Relaxed structures: WS2 on SnS2

In the stack, the two sheets are strained by up to about 3% to share a cell.

The stack (S14Sn3W4), relaxed in r2SCAN+rVV10:
21
Lattice="6.3396 0 0 -3.1698 5.4902 0 0 0 23.4675" pbc="T T F"
S -1.056 1.83 7.001
S 2.113 3.661 7.001
S -1.057 5.489 7
Sn 0.001 0 8.466
Sn 3.17 1.83 8.467
Sn 0 3.661 8.466
S 4.224 0.002 9.933
S 1.06 1.829 9.93
S 4.226 3.659 9.935
S 0.306 2.001 13.343
S 3.479 1.999 13.336
S -1.273 4.747 13.338
S 1.896 4.743 13.34
W 0.31 0.17 14.905
W 3.48 0.17 14.904
W -1.276 2.916 14.905
W 1.895 2.914 14.905
S 0.31 2 16.47
S 3.48 2 16.469
S -1.275 4.745 16.469
S 1.895 4.745 16.469
